Relaxed surfaces of GdBiS3 (Pnma)

Miller indices refer to the conventional cell with roughly a = 10.8 Å, b = 4.0 Å, c = 10.8 Å. A slab's termination, or an adsorbate's site, needn't be the most stable one. Unless it was free, the lattice is the bulk crystal's, which may come from another functional.

A (100) slab (4 Bi, 4 Gd and 12 S atoms), relaxed in r2SCAN+rVV10:
20
Lattice="3.8647 0 0 0 10.9153 0 0 0 25.8238" pbc="T T F"
S 2.899 9.137 7.461
S 0.966 5.912 8.331
Gd 0.966 10.643 8.499
S 2.899 1.521 9.359
Bi 2.899 7.281 9.425
Bi 0.966 3.445 10.304
S 0.966 9.484 10.812
S 2.899 5.011 11.504
Gd 2.899 0.065 12.152
S 0.966 2.056 12.462
S 2.899 7.517 13.363
Gd 0.966 5.525 13.674
S 0.966 10.468 14.323
S 2.899 4.027 15.015
Bi 2.899 8.904 15.522
Bi 0.966 1.826 16.403
S 0.966 6.976 16.464
Gd 2.899 5.186 17.329
S 2.899 0.456 17.494
S 0.966 3.682 18.369
